Relaxed structures from a DFT study of an O vacancy holding one H in amorphous In-Zn oxide (In:Zn = 1:1)

They can include metastable forms and reference structures, such as a clean host or a free molecule. Learned potentials proposed many of the starting structures, and made any amorphous part.

A periodic cell (HIn36O89Zn36, charge +1), relaxed in r2SCAN:
162
Lattice="12.7925 0 0 0 12.7925 0 0 0 12.7925" pbc="T T T"
Zn 9.076 9.703 0.086
O 2.961 3.973 0.337
O 8.491 5.91 0.424
In 12.546 0.937 0.581
O 1.805 1.382 0.623
Zn 4.826 3.349 0.646
In 6.612 6.804 0.646
O 11.36 6.415 0.654
O 11.896 3.086 0.829
In 0.17 8.096 0.796
O 7.356 8.872 0.813
O 8.629 2.656 0.854
In 5.741 12.591 0.936
O 3.756 12.018 1.026
O 10.566 0.666 1.2
O 1.433 6.522 1.175
O 7.725 0.015 1.331
Zn 12.524 4.971 1.337
O 1.4 10.188 1.286
Zn 9.736 6.15 1.945
In 3.38 9.865 1.943
O 9.518 10.152 1.904
Zn 7.398 1.878 2.204
In 10.332 2.677 2.208
Zn 2.313 3.508 2.179
In 2.48 0.224 2.339
O 5.849 3.085 2.382
O 0.435 12.651 2.417
In 9.529 12.162 2.489
O 5.986 6.732 2.614
O 12.261 8.688 2.6
O 0.767 4.495 2.871
In 7.634 9.441 2.854
O 5.434 9.878 2.917
O 10.149 4.621 3.015
Zn 2.107 6.309 3.003
O 8.97 7.605 2.963
Zn 10.477 8.838 3.03
In 0.251 10.575 3.021
O 5.74 0.188 3.226
O 2.87 1.995 3.312
O 3.475 4.814 3.336
O 3.058 8.114 3.315
O 8.861 1.316 3.408
In 5.577 4.943 3.5
O 2.937 11.399 3.707
O 11.254 11.66 3.802
In 4.836 1.916 4.001
O 11.558 2.173 3.983
O 8.348 11.218 4.049
Zn 12.425 0.478 4.098
In 5.056 8.103 4.107
Zn 4.859 11.33 4.213
Zn 12.79 3.672 4.424
Zn 7.226 12.687 4.551
O 7.154 8.546 4.838
Zn 9.997 4.927 4.886
Zn 8.909 7.543 4.915
O 0.856 9.768 4.891
Zn 9.835 1.761 4.991
O 10.29 9.01 5.027
O 5.603 3.545 5.091
O 1.622 6.307 5.129
O 4.923 6.302 5.207
In 3.124 4.81 5.421
In 10.049 11.103 5.432
O 0.907 0.132 5.614
O 4.064 0.792 5.612
In 2.231 8.223 5.584
O 1.546 3.383 5.703
H 9.254 6.21 5.735
O 3.915 9.515 5.68
Zn 2.297 1.571 5.759
O 9.116 3.386 5.789
In 2.278 11.247 5.799
O 6.011 11.41 5.787
O 11.7 4.522 5.899
Zn 12.075 9.101 5.901
O 7.294 1.041 6.12
O 10.335 0.409 6.292
Zn 0.265 5.814 6.494
In 7.067 9.773 6.528
In 7.099 3.149 6.552
O 11.627 10.814 6.919
Zn 12.22 0.142 7.011
O 12.332 7.533 6.976
O 8.648 10.993 7.044
In 5.406 0.163 7.136
In 5.424 6.304 7.228
In 10.574 3.327 7.387
O 3.832 4.685 7.372
O 3.275 7.406 7.45
O 1.77 9.848 7.402
O 7.086 5.027 7.469
In 8.621 0.289 7.646
Zn 0.94 3.202 7.638
O 5.995 8.449 7.722
O 3.729 11.702 7.722
O 2.375 1.827 7.812
In 3.852 9.441 7.904
O 5.745 2.222 7.992
O 12.147 2.112 8.059
In 10.72 7.016 8.107
O 9.473 8.616 8.231
O 0.982 5.09 8.328
O 10.066 5.1 8.302
Zn 10.182 10.469 8.317
O 8.901 2.376 8.424
Zn 0.263 10.449 8.384
In 3.908 2.952 8.593
O 0.553 12.412 8.63
O 6.808 12.628 8.838
In 2.927 5.967 8.958
In 2.592 0.073 9.07
In 8.225 4.852 9.233
O 5.112 6.228 9.361
O 9.692 12.302 9.37
O 11.636 10.223 9.677
In 6.171 7.974 9.86
O 4.282 9.237 9.941
In 12.608 0.992 10.002
O 4.247 1.167 10.02
In 6.283 1.644 10.046
Zn 0.208 5.637 10.044
Zn 9.514 1.556 10.067
O 11.523 6.838 10.105
Zn 8.928 8.56 10.051
O 3.495 4.167 10.234
O 8.101 6.715 10.23
O 6.865 3.699 10.436
O 7.367 9.6 10.463
O 1.679 1.655 10.585
In 7.69 11.663 10.57
Zn 11.857 8.657 10.731
Zn 5.257 4.952 10.854
O 2.309 6.708 10.854
Zn 10.902 11.523 10.983
O 2.57 11.77 11.002
O 7.943 1.032 11.136
O 11.09 1.804 11.078
O 9.691 4.391 11.17
Zn 4.165 10.752 11.194
Zn 2.031 3.352 11.401
O 0.41 4.477 11.528
Zn 3.523 8.045 11.478
In 9.988 6.422 11.72
O 10.041 8.531 11.675
Zn 11.41 3.595 11.774
O 5.521 7.543 11.836
O 0.544 9.025 11.816
O 12.543 12.286 11.775
O 5.911 11.445 11.889
In 3.223 0.776 11.994
O 9.272 11.455 11.994
Zn 1.129 10.853 12.152
In 7.903 4.019 12.335
Zn 2.182 5.652 12.464
Zn 5.98 9.508 12.454
O 5.066 1.562 12.698
O 5.925 4.821 12.71
Zn 8.992 0.682 12.755
O 3.945 9.429 12.762

A periodic cell (HIn36O89Zn36, charge +1), relaxed in HSE06:
162
Lattice="12.7925 0 0 0 12.7925 0 0 0 12.7925" pbc="T T T"
Zn 9.041 9.701 0.081
O 2.95 3.949 0.315
O 8.485 5.917 0.422
In 12.54 0.898 0.613
O 1.791 1.296 0.62
Zn 4.824 3.348 0.635
In 6.596 6.785 0.619
O 11.384 6.413 0.692
O 8.613 2.658 0.845
O 11.876 3.032 0.843
In 0.184 8.081 0.825
O 7.328 8.851 0.818
In 5.723 12.569 0.944
O 3.776 11.947 1.102
O 10.549 0.625 1.186
O 1.623 6.698 1.169
O 7.699 0.012 1.342
O 1.418 10.212 1.318
Zn 12.256 4.894 1.576
In 3.388 9.853 1.93
O 9.477 10.166 1.899
Zn 9.684 6.18 1.953
Zn 7.377 1.874 2.192
In 10.304 2.616 2.195
Zn 2.308 3.508 2.159
In 2.481 0.199 2.345
O 5.841 3.095 2.371
O 0.435 12.641 2.446
In 9.516 12.161 2.499
O 5.992 6.695 2.589
O 12.242 8.725 2.582
In 7.63 9.451 2.846
O 0.782 4.522 2.874
O 10.323 4.636 2.933
O 5.441 9.867 2.923
Zn 2.139 6.308 2.985
O 8.97 7.632 2.968
Zn 10.467 8.888 3.039
In 0.265 10.572 3.038
O 5.734 0.2 3.241
O 2.888 1.985 3.261
O 3.103 8.136 3.348
O 8.882 1.344 3.38
O 3.481 4.804 3.354
In 5.574 4.929 3.496
O 2.913 11.421 3.761
O 11.243 11.645 3.801
In 4.828 1.929 3.987
O 11.563 2.17 3.972
Zn 12.417 0.463 4.117
In 5.102 8.077 4.067
O 8.353 11.227 4.052
Zn 4.832 11.317 4.215
Zn 0.03 3.646 4.437
Zn 7.197 12.667 4.563
Zn 10.076 4.894 4.839
O 7.153 8.563 4.834
Zn 8.917 7.571 4.922
O 0.861 9.739 4.897
Zn 9.838 1.744 4.992
O 10.299 9.021 5.033
O 5.672 3.534 5.053
O 1.633 6.323 5.125
O 4.938 6.312 5.19
In 3.108 4.825 5.416
In 10.052 11.1 5.439
In 2.289 8.225 5.52
O 0.901 0.129 5.639
O 4.094 0.875 5.638
O 1.57 3.378 5.702
H 9.267 6.178 5.658
O 3.9 9.558 5.712
Zn 2.3 1.555 5.805
O 9.148 3.391 5.768
In 2.239 11.227 5.82
O 5.997 11.421 5.788
O 11.73 4.514 5.91
Zn 12.081 9.097 5.928
O 7.32 1.038 6.117
O 10.335 0.388 6.283
In 7.129 3.145 6.524
Zn 0.278 5.837 6.502
In 7.035 9.786 6.519
O 11.62 10.812 6.931
Zn 12.215 0.162 7.037
O 12.298 7.521 6.992
O 8.636 10.971 7.029
In 5.405 0.172 7.128
In 5.432 6.32 7.202
O 3.852 4.694 7.336
In 10.568 3.345 7.396
O 7.077 5.025 7.434
O 3.28 7.416 7.428
O 1.757 9.887 7.436
In 8.622 0.267 7.633
Zn 0.935 3.226 7.643
O 5.995 8.455 7.711
O 3.733 11.735 7.739
O 2.377 1.855 7.84
In 3.814 9.45 7.906
O 5.768 2.234 7.967
O 12.142 2.133 8.053
In 10.733 7.008 8.158
O 1.01 5.114 8.323
O 10.035 5.108 8.302
O 9.491 8.596 8.277
Zn 10.175 10.451 8.319
O 8.915 2.342 8.387
Zn 0.25 10.489 8.414
In 3.938 2.963 8.55
O 0.563 12.446 8.654
O 6.805 12.625 8.821
In 2.953 5.971 8.927
In 2.611 0.099 9.081
In 8.187 4.905 9.199
O 5.122 6.233 9.326
O 9.663 12.286 9.36
O 11.622 10.235 9.697
In 6.133 7.989 9.847
O 4.252 9.222 9.93
In 12.632 1.012 10.021
O 4.277 1.204 10.018
Zn 9.513 1.533 10.045
In 6.314 1.657 9.986
Zn 0.303 5.731 10.072
O 11.542 6.845 10.134
Zn 8.889 8.528 10.078
O 3.536 4.173 10.182
O 8.051 6.709 10.234
O 6.91 3.701 10.409
O 7.337 9.596 10.458
O 1.703 1.651 10.588
In 7.654 11.657 10.561
Zn 5.283 4.958 10.829
O 2.267 6.666 10.819
Zn 11.827 8.68 10.762
O 11.095 1.822 11.033
Zn 10.878 11.544 10.981
O 2.579 11.79 11.014
O 7.929 1.024 11.114
O 9.736 4.417 11.214
Zn 4.143 10.728 11.203
Zn 2.083 3.374 11.331
O 0.449 4.473 11.498
Zn 3.489 8.002 11.482
O 10.015 8.504 11.697
Zn 11.462 3.59 11.778
In 10.029 6.414 11.752
O 5.498 7.511 11.818
O 12.525 12.299 11.782
O 0.502 9.041 11.863
O 5.897 11.428 11.896
In 3.217 0.786 11.989
O 9.234 11.443 11.974
Zn 1.113 10.864 12.178
In 7.936 4.027 12.312
Zn 5.961 9.484 12.448
Zn 2.03 5.607 12.497
O 5.954 4.795 12.68
Zn 8.952 0.655 12.752
O 5.012 1.525 12.76
O 3.933 9.396 12.755

A periodic cell (HIn36O89Zn36, net moment 1 μB), relaxed in r2SCAN:
162
Lattice="12.7925 0 0 0 12.7925 0 0 0 12.7925" pbc="T T T"
Zn 9.134 9.653 0.079
O 3.089 3.995 0.353
O 8.511 5.871 0.423
O 11.742 2.97 0.606
Zn 4.897 3.355 0.634
O 11.348 6.309 0.65
In 6.653 6.815 0.649
In 12.581 0.887 0.701
O 1.833 1.391 0.654
O 8.647 2.642 0.805
In 0.067 7.913 0.774
O 7.407 8.873 0.811
In 5.846 12.677 0.811
Zn 12.672 4.759 0.928
O 3.863 12.144 1.007
O 1.5 6.527 1.188
O 7.796 0.037 1.32
O 10.606 0.629 1.343
O 1.492 10.432 1.321
Zn 9.765 6.09 1.946
In 3.45 9.99 1.905
O 9.524 10.129 1.922
Zn 7.437 1.903 2.205
In 10.328 2.655 2.188
Zn 2.4 3.554 2.151
O 5.899 3.145 2.348
In 2.53 0.26 2.364
In 9.528 12.133 2.528
O 0.483 12.705 2.524
O 0.667 4.255 2.613
O 6.041 6.794 2.629
O 12.289 8.698 2.555
Zn 2.368 6.529 2.876
In 7.642 9.422 2.86
O 5.519 9.965 2.912
O 9.01 7.564 2.962
O 3.255 8.232 3.027
Zn 10.503 8.814 3.019
In 0.281 10.574 3.01
O 9.953 4.537 3.062
O 5.817 0.32 3.207
O 2.937 2.047 3.303
O 3.513 4.879 3.304
O 8.836 1.33 3.498
In 5.628 5.015 3.508
O 3.059 11.467 3.723
O 11.267 11.607 3.829
In 4.886 2.019 4.021
O 11.551 2.154 3.953
O 8.315 11.233 4.07
Zn 4.992 11.475 4.11
Zn 12.405 0.433 4.175
Zn 0.12 3.487 4.231
In 4.985 8.199 4.164
Zn 7.33 0.049 4.49
O 1.673 6.451 4.835
O 7.128 8.546 4.829
Zn 9.704 4.885 4.883
Zn 8.877 7.542 4.914
O 0.851 9.777 4.902
O 10.266 8.986 5.005
Zn 9.914 1.8 5.076
O 5.795 3.611 5.056
O 4.873 6.353 5.226
Zn 12.671 5.931 5.327
In 3.08 4.932 5.378
In 10.003 11.073 5.444
O 0.958 0.093 5.617
O 1.538 3.481 5.574
O 4.086 0.996 5.661
H 9.133 6.187 5.749
O 3.73 9.395 5.736
Zn 2.252 1.605 5.775
In 2.318 11.192 5.763
O 5.914 11.417 5.813
Zn 12.009 9.185 5.888
O 9.255 3.384 5.969
In 1.922 8.173 6.019
O 7.249 1.044 6.134
O 10.22 0.3 6.266
In 6.962 9.779 6.511
In 7.155 3.13 6.621
O 12.521 7.41 6.594
O 11.616 10.816 6.943
Zn 12.19 0.254 6.958
O 12.148 2.255 6.993
In 5.334 0.191 7.146
O 8.626 10.83 7.06
O 3.761 4.719 7.338
In 5.364 6.275 7.261
Zn 0.862 3.351 7.537
O 7.072 5.033 7.476
O 1.681 9.855 7.51
In 8.517 0.148 7.601
O 3.146 7.402 7.59
O 5.918 8.413 7.671
O 3.581 11.754 7.657
O 2.257 1.915 7.801
In 10.583 3.2 7.838
In 3.825 9.457 7.931
O 5.72 2.254 8.013
In 11.213 6.848 8.133
O 10.059 5.154 8.151
O 9.95 8.448 8.223
Zn 10.206 10.407 8.357
Zn 0.216 10.623 8.445
O 8.797 2.261 8.455
In 3.859 2.968 8.538
O 0.922 5.05 8.462
O 0.347 12.623 8.707
O 6.713 12.591 8.803
In 2.79 5.936 9.049
In 2.455 0.146 9.05
In 8.215 4.93 9.222
O 9.575 12.168 9.315
O 5.108 6.263 9.375
O 11.815 3.103 9.739
In 6.206 8.01 9.846
O 11.676 10.237 9.776
Zn 9.068 8.461 9.906
O 4.369 9.318 9.916
O 4.171 1.13 9.951
Zn 9.333 1.334 10.026
In 6.198 1.626 10.077
Zn 12.707 4.93 10.113
O 7.542 9.594 10.053
O 3.496 4.145 10.217
O 8.094 6.745 10.23
O 11.651 6.662 10.196
In 12.525 1.118 10.257
O 6.831 3.69 10.41
In 7.7 11.587 10.518
O 1.676 1.669 10.661
Zn 11.908 8.576 10.717
Zn 5.243 4.943 10.805
O 2.506 6.792 10.922
O 2.553 11.765 10.96
O 9.535 4.388 11.07
Zn 4.204 10.832 11.126
Zn 10.943 11.523 11.07
O 7.795 0.905 11.169
O 10.673 1.242 11.341
Zn 2.106 3.345 11.495
Zn 3.635 8.123 11.499
Zn 10.985 3.21 11.618
O 10.072 8.471 11.648
In 9.998 6.375 11.712
O 0.653 4.599 11.846
O 5.615 7.671 11.855
O 0.485 9.026 11.927
O 5.974 11.38 11.859
O 12.605 12.288 11.87
In 3.217 0.76 11.989
O 9.279 11.392 11.997
Zn 1.159 10.833 12.192
In 7.831 4.002 12.323
O 5.126 1.606 12.538
Zn 2.294 5.708 12.458
Zn 5.941 9.541 12.607
Zn 9.116 0.624 12.708
O 5.916 4.887 12.67
O 3.951 9.557 12.722

A periodic cell (HIn36O89Zn36, net moment 1 μB), relaxed in HSE06:
162
Lattice="12.7925 0 0 0 12.7925 0 0 0 12.7925" pbc="T T T"
Zn 9.112 9.656 0.078
O 3.088 3.988 0.345
O 8.501 5.877 0.412
O 11.732 2.932 0.606
Zn 4.899 3.357 0.628
O 11.341 6.285 0.648
In 6.646 6.808 0.644
In 12.575 0.863 0.722
O 1.824 1.33 0.651
O 8.642 2.643 0.789
In 0.035 7.872 0.782
O 7.392 8.86 0.822
In 5.847 12.677 0.787
Zn 12.66 4.717 0.918
O 3.897 12.116 1.049
O 1.51 6.556 1.198
O 7.779 0.043 1.323
O 10.595 0.612 1.342
O 1.54 10.493 1.352
Zn 9.743 6.079 1.948
In 3.479 9.989 1.895
O 9.487 10.144 1.922
Zn 7.431 1.911 2.2
In 10.316 2.634 2.182
Zn 2.409 3.555 2.151
O 5.893 3.16 2.346
In 2.53 0.232 2.358
O 12.27 8.741 2.514
In 9.517 12.136 2.535
O 0.482 12.7 2.539
O 0.674 4.254 2.602
O 6.037 6.771 2.617
Zn 2.377 6.547 2.885
In 7.636 9.424 2.857
O 5.526 9.959 2.927
O 9.94 4.513 3.046
O 9.025 7.574 2.959
O 3.281 8.244 3.019
Zn 10.493 8.857 3.023
In 0.299 10.571 3.01
O 5.832 0.345 3.228
O 2.961 2.026 3.263
O 3.51 4.887 3.328
O 8.844 1.338 3.49
In 5.618 5.013 3.508
O 3.062 11.487 3.761
O 11.262 11.588 3.823
O 11.551 2.142 3.941
In 4.883 2.03 4.014
O 8.322 11.242 4.075
Zn 4.999 11.492 4.096
Zn 12.395 0.413 4.182
Zn 0.143 3.453 4.206
In 4.99 8.197 4.162
Zn 7.341 0.064 4.488
O 7.125 8.557 4.82
Zn 9.679 4.854 4.865
O 1.678 6.475 4.863
Zn 8.881 7.56 4.906
O 0.855 9.768 4.899
O 5.83 3.609 5.029
O 10.273 8.998 5.008
Zn 9.92 1.8 5.08
O 4.881 6.365 5.229
In 3.069 4.949 5.384
Zn 12.683 5.951 5.377
In 10.007 11.077 5.444
O 0.955 0.089 5.632
O 1.548 3.483 5.566
O 4.107 1.059 5.682
H 9.142 6.183 5.733
O 3.723 9.389 5.75
Zn 2.257 1.597 5.798
In 2.311 11.185 5.768
O 5.899 11.418 5.817
Zn 12.014 9.188 5.892
O 9.248 3.375 5.979
In 1.927 8.185 6.043
O 7.258 1.045 6.141
O 10.227 0.292 6.265
In 6.951 9.789 6.491
In 7.154 3.129 6.605
O 12.497 7.419 6.64
O 11.609 10.809 6.948
Zn 12.199 0.281 6.976
O 12.135 2.28 7
O 8.613 10.83 7.036
In 5.334 0.194 7.132
O 3.776 4.73 7.319
In 5.38 6.274 7.25
Zn 0.867 3.353 7.532
O 7.073 5.024 7.471
O 1.682 9.868 7.508
In 8.515 0.139 7.587
O 3.132 7.414 7.609
O 5.927 8.422 7.66
O 3.575 11.772 7.655
O 2.267 1.926 7.816
In 10.575 3.198 7.858
In 3.82 9.46 7.928
O 5.727 2.264 7.999
In 11.159 6.866 8.144
O 10.053 5.147 8.163
O 9.911 8.456 8.25
Zn 10.201 10.405 8.351
Zn 0.209 10.648 8.444
O 8.82 2.227 8.451
In 3.873 2.979 8.513
O 0.959 5.035 8.481
O 0.362 12.645 8.726
O 6.708 12.594 8.784
In 2.803 5.939 9.049
In 2.474 0.165 9.058
In 8.206 4.941 9.216
O 9.539 12.143 9.3
O 5.122 6.269 9.351
O 11.817 3.094 9.749
In 6.198 8.012 9.828
O 11.675 10.238 9.78
O 4.187 1.152 9.946
Zn 9.044 8.457 9.941
O 4.371 9.322 9.9
Zn 9.327 1.29 10.022
In 6.213 1.628 10.031
Zn 12.703 4.939 10.105
O 7.516 9.585 10.108
O 3.521 4.147 10.187
O 8.081 6.735 10.22
O 11.635 6.67 10.186
In 12.55 1.126 10.28
O 6.855 3.684 10.398
In 7.685 11.585 10.505
O 1.691 1.675 10.668
Zn 11.901 8.584 10.734
Zn 5.263 4.942 10.784
O 2.533 6.773 10.925
O 2.566 11.785 10.968
O 9.541 4.397 11.08
Zn 4.199 10.823 11.132
Zn 10.942 11.528 11.076
O 7.773 0.893 11.153
O 10.682 1.215 11.318
Zn 2.125 3.371 11.461
Zn 3.657 8.113 11.487
Zn 10.967 3.182 11.615
In 9.999 6.368 11.717
O 10.064 8.453 11.666
O 0.653 4.599 11.842
O 5.63 7.657 11.839
O 5.974 11.38 11.854
O 12.605 12.291 11.882
In 3.213 0.766 11.991
O 0.449 9.031 11.979
O 9.263 11.388 11.981
Zn 1.155 10.835 12.224
In 7.839 4.009 12.315
Zn 2.274 5.71 12.472
O 5.094 1.59 12.563
Zn 5.959 9.531 12.571
Zn 9.099 0.609 12.706
O 5.931 4.879 12.652
O 3.966 9.544 12.719

A periodic cell (HIn36O89Zn36, charge -1), relaxed in r2SCAN:
162
Lattice="12.7925 0 0 0 12.7925 0 0 0 12.7925" pbc="T T T"
Zn 9.091 9.722 0.078
O 2.986 3.966 0.355
O 8.509 5.925 0.403
In 12.533 0.941 0.542
O 1.785 1.371 0.585
O 11.393 6.402 0.647
Zn 4.858 3.356 0.73
In 6.629 6.81 0.655
O 8.639 2.641 0.827
O 11.91 3.094 0.834
In 0.213 8.094 0.798
O 7.382 8.906 0.809
O 3.758 12.051 0.983
In 5.743 12.624 0.951
O 10.569 0.676 1.194
O 1.492 6.529 1.183
O 7.731 0.014 1.342
Zn 12.634 4.963 1.274
O 1.397 10.174 1.266
Zn 9.781 6.145 1.933
O 9.545 10.168 1.899
In 3.379 9.877 1.958
Zn 7.431 1.885 2.221
In 10.346 2.693 2.203
In 2.45 0.215 2.291
Zn 2.42 3.572 2.257
O 5.84 2.959 2.433
O 0.407 12.648 2.388
O 5.909 6.75 2.55
In 9.544 12.173 2.492
O 12.27 8.697 2.587
O 0.807 4.514 2.878
O 8.988 7.614 2.935
In 7.649 9.454 2.851
O 5.428 9.875 2.924
O 9.983 4.584 3.011
Zn 2.236 6.268 3.009
Zn 10.489 8.84 3.031
In 0.274 10.575 3.023
O 5.698 0.095 3.251
O 2.858 1.959 3.271
O 3.669 4.845 3.275
O 3.068 8.127 3.339
O 8.896 1.316 3.4
In 6.004 4.897 3.639
O 2.865 11.354 3.625
O 11.267 11.656 3.805
In 4.785 1.825 4.006
O 11.579 2.207 3.985
In 5.105 8.029 4.021
O 8.357 11.223 4.045
Zn 12.42 0.496 4.076
Zn 4.799 11.267 4.278
Zn 8.682 4.796 4.43
Zn 0.039 3.709 4.453
Zn 7.182 12.637 4.571
O 7.171 8.558 4.817
Zn 8.915 7.509 4.902
O 0.861 9.738 4.894
Zn 9.854 1.808 4.978
O 10.289 9.006 5.027
O 5.268 3.427 5.24
O 1.752 6.263 5.156
O 4.982 6.327 5.244
In 3.324 4.723 5.363
In 10.05 11.107 5.429
In 2.303 8.211 5.538
O 0.865 0.125 5.608
O 3.959 0.531 5.578
O 1.721 3.341 5.6
H 9.198 6.141 5.636
O 3.867 9.636 5.7
Zn 2.305 1.528 5.785
O 9.003 3.366 5.777
In 2.249 11.259 5.77
O 6.025 11.377 5.819
Zn 12.081 9.101 5.9
O 7.217 1.032 6.118
O 12.084 4.287 6.202
O 10.301 0.415 6.263
In 6.956 3.139 6.544
Zn 0.407 5.849 6.537
In 7.093 9.746 6.534
O 11.617 10.819 6.914
Zn 12.19 0.181 7.021
O 12.351 7.524 6.955
O 8.648 11.006 7.047
In 5.382 0.13 7.16
In 10.528 3.376 7.304
In 5.412 6.345 7.267
Zn 0.802 3.262 7.439
O 3.829 4.741 7.422
O 1.763 9.942 7.433
O 7.03 5 7.49
O 3.277 7.477 7.483
In 8.605 0.319 7.633
O 6.001 8.463 7.741
O 2.305 1.838 7.812
In 3.832 9.5 7.933
O 3.808 11.701 7.903
O 5.663 2.196 8.014
O 12.075 2.079 8.065
In 10.727 6.998 8.059
O 9.488 8.607 8.198
O 10.035 5.112 8.29
Zn 10.168 10.477 8.307
O 8.893 2.394 8.411
O 1.035 5.113 8.399
Zn 0.24 10.479 8.395
In 3.822 2.978 8.592
O 0.524 12.427 8.645
O 6.816 12.655 8.85
In 2.934 6 8.982
In 2.556 0.092 9.09
In 8.206 4.848 9.221
O 5.117 6.257 9.408
O 9.699 12.327 9.356
O 11.609 10.218 9.672
In 6.184 8.005 9.881
In 12.582 1.065 9.961
O 4.205 1.192 10.045
Zn 8.952 8.554 10.023
O 4.294 9.254 9.968
Zn 9.504 1.587 10.053
In 6.241 1.65 10.074
Zn 0.205 5.621 10.07
O 11.52 6.835 10.084
O 8.108 6.72 10.218
O 3.49 4.173 10.271
O 6.863 3.698 10.437
O 7.412 9.627 10.4
O 1.649 1.684 10.591
In 7.697 11.681 10.565
Zn 11.853 8.652 10.723
Zn 5.253 4.931 10.863
O 2.348 6.728 10.899
Zn 10.901 11.556 10.957
O 2.562 11.777 11.015
O 7.938 1.045 11.13
O 11.065 1.798 11.109
O 9.69 4.393 11.162
Zn 4.174 10.786 11.195
Zn 2.015 3.364 11.438
Zn 3.554 8.071 11.493
O 0.391 4.491 11.581
In 9.999 6.424 11.707
O 10.042 8.533 11.668
Zn 11.392 3.596 11.789
O 0.537 9.025 11.805
O 12.538 12.287 11.753
O 5.552 7.593 11.859
O 5.927 11.449 11.899
In 3.233 0.796 11.993
O 9.28 11.472 11.987
Zn 1.12 10.86 12.137
In 7.905 4.026 12.338
Zn 2.309 5.668 12.496
Zn 5.96 9.533 12.516
O 5.095 1.585 12.674
O 5.934 4.819 12.716
Zn 8.986 0.697 12.753
O 3.944 9.455 12.783

A periodic cell (HIn36O89Zn36, charge -1), relaxed in HSE06:
162
Lattice="12.7925 0 0 0 12.7925 0 0 0 12.7925" pbc="T T T"
O 5.026 1.544 0.004
Zn 9.059 9.728 0.074
O 2.99 3.958 0.341
O 8.517 5.925 0.385
In 12.525 0.921 0.559
O 1.774 1.315 0.591
In 6.64 6.789 0.603
Zn 4.869 3.364 0.74
O 11.406 6.4 0.662
O 8.631 2.647 0.807
O 11.907 3.069 0.833
In 0.232 8.102 0.812
O 7.354 8.894 0.821
In 5.718 12.594 0.987
O 3.762 11.973 1.051
O 10.557 0.663 1.186
O 1.509 6.556 1.195
Zn 12.597 4.947 1.314
O 1.408 10.147 1.278
O 7.701 0.017 1.365
Zn 9.762 6.144 1.938
In 3.393 9.889 1.942
O 9.511 10.195 1.892
Zn 7.433 1.894 2.211
In 10.339 2.684 2.19
In 2.441 0.19 2.289
Zn 2.423 3.55 2.253
O 0.4 12.62 2.388
O 5.833 2.938 2.454
O 5.908 6.635 2.474
In 9.538 12.187 2.502
O 12.248 8.727 2.559
In 7.657 9.477 2.847
O 0.81 4.5 2.878
O 8.995 7.635 2.919
O 5.423 9.846 2.942
O 10.008 4.572 2.993
Zn 2.244 6.237 3.004
Zn 10.477 8.886 3.031
In 0.293 10.559 3.025
O 5.658 0.057 3.281
O 2.865 1.926 3.255
O 3.664 4.822 3.275
O 3.125 8.119 3.337
O 8.921 1.338 3.373
In 6.068 4.829 3.644
O 2.787 11.332 3.631
O 11.264 11.634 3.801
In 5.178 7.936 3.895
In 4.767 1.792 4.014
O 11.582 2.202 3.972
O 8.368 11.229 4.048
Zn 12.402 0.485 4.061
Zn 4.726 11.213 4.337
Zn 8.695 4.77 4.42
Zn 0.042 3.695 4.465
Zn 7.137 12.589 4.583
O 7.172 8.557 4.79
Zn 8.928 7.516 4.883
O 0.855 9.655 4.897
Zn 9.858 1.802 4.97
O 10.291 9.017 5.025
O 1.775 6.261 5.149
O 5.248 3.392 5.237
O 4.965 6.353 5.228
In 3.335 4.705 5.344
In 10.062 11.106 5.434
In 2.407 8.185 5.462
O 0.835 0.134 5.612
O 3.956 0.511 5.614
O 1.736 3.328 5.607
H 9.204 6.134 5.618
O 3.773 9.762 5.748
In 2.106 11.22 5.737
Zn 2.307 1.508 5.827
O 9.026 3.351 5.793
O 6.018 11.356 5.836
Zn 12.07 9.076 5.927
O 7.223 1.018 6.111
O 12.095 4.294 6.219
O 10.307 0.403 6.254
In 6.962 3.128 6.503
Zn 0.423 5.87 6.533
In 7.09 9.734 6.512
O 11.615 10.812 6.922
Zn 12.184 0.22 7.045
O 12.33 7.508 6.982
O 8.644 10.988 7.027
In 5.394 0.116 7.166
In 5.428 6.365 7.229
In 10.529 3.394 7.319
Zn 0.809 3.296 7.443
O 3.841 4.768 7.391
O 7.012 4.988 7.451
O 3.255 7.544 7.463
O 1.762 10.121 7.522
In 8.617 0.309 7.616
O 6.019 8.453 7.713
O 2.329 1.856 7.839
In 3.779 9.568 7.946
O 5.669 2.203 7.978
O 12.08 2.112 8.07
In 10.746 6.992 8.112
O 3.971 11.723 8.137
O 9.514 8.592 8.239
O 10.005 5.126 8.283
Zn 10.159 10.468 8.308
O 8.916 2.361 8.392
O 1.061 5.148 8.404
Zn 0.204 10.555 8.452
In 3.852 3.006 8.566
O 0.539 12.494 8.669
O 6.851 12.673 8.84
In 2.957 6.03 8.938
In 2.59 0.12 9.113
In 8.171 4.9 9.178
O 9.686 12.321 9.346
O 5.118 6.273 9.361
O 11.582 10.239 9.703
In 6.155 8.026 9.851
In 12.611 1.114 9.97
Zn 9.505 1.557 10.041
In 6.285 1.671 9.993
Zn 8.916 8.531 10.044
O 4.274 9.235 9.959
O 4.244 1.281 10.083
Zn 0.297 5.708 10.109
O 11.54 6.843 10.114
O 3.513 4.205 10.225
O 8.06 6.72 10.206
O 6.9 3.709 10.397
O 7.386 9.634 10.386
O 1.675 1.691 10.602
In 7.665 11.685 10.565
Zn 5.274 4.942 10.83
Zn 11.82 8.679 10.751
O 2.326 6.707 10.871
Zn 10.878 11.597 10.963
O 2.578 11.809 11.044
O 7.92 1.051 11.12
O 11.075 1.811 11.078
O 9.728 4.419 11.18
Zn 4.172 10.78 11.177
Zn 2.057 3.393 11.385
Zn 3.543 8.056 11.471
O 0.424 4.501 11.578
In 10.038 6.419 11.732
O 10.014 8.514 11.685
Zn 11.423 3.595 11.784
O 5.548 7.568 11.829
O 0.514 9.033 11.825
O 12.527 12.298 11.766
O 5.917 11.439 11.915
In 3.235 0.818 12.001
O 9.242 11.475 11.975
Zn 1.113 10.871 12.151
In 7.939 4.029 12.301
Zn 2.257 5.655 12.504
Zn 5.943 9.514 12.508
O 5.966 4.786 12.676
Zn 8.943 0.688 12.763
O 3.94 9.426 12.774
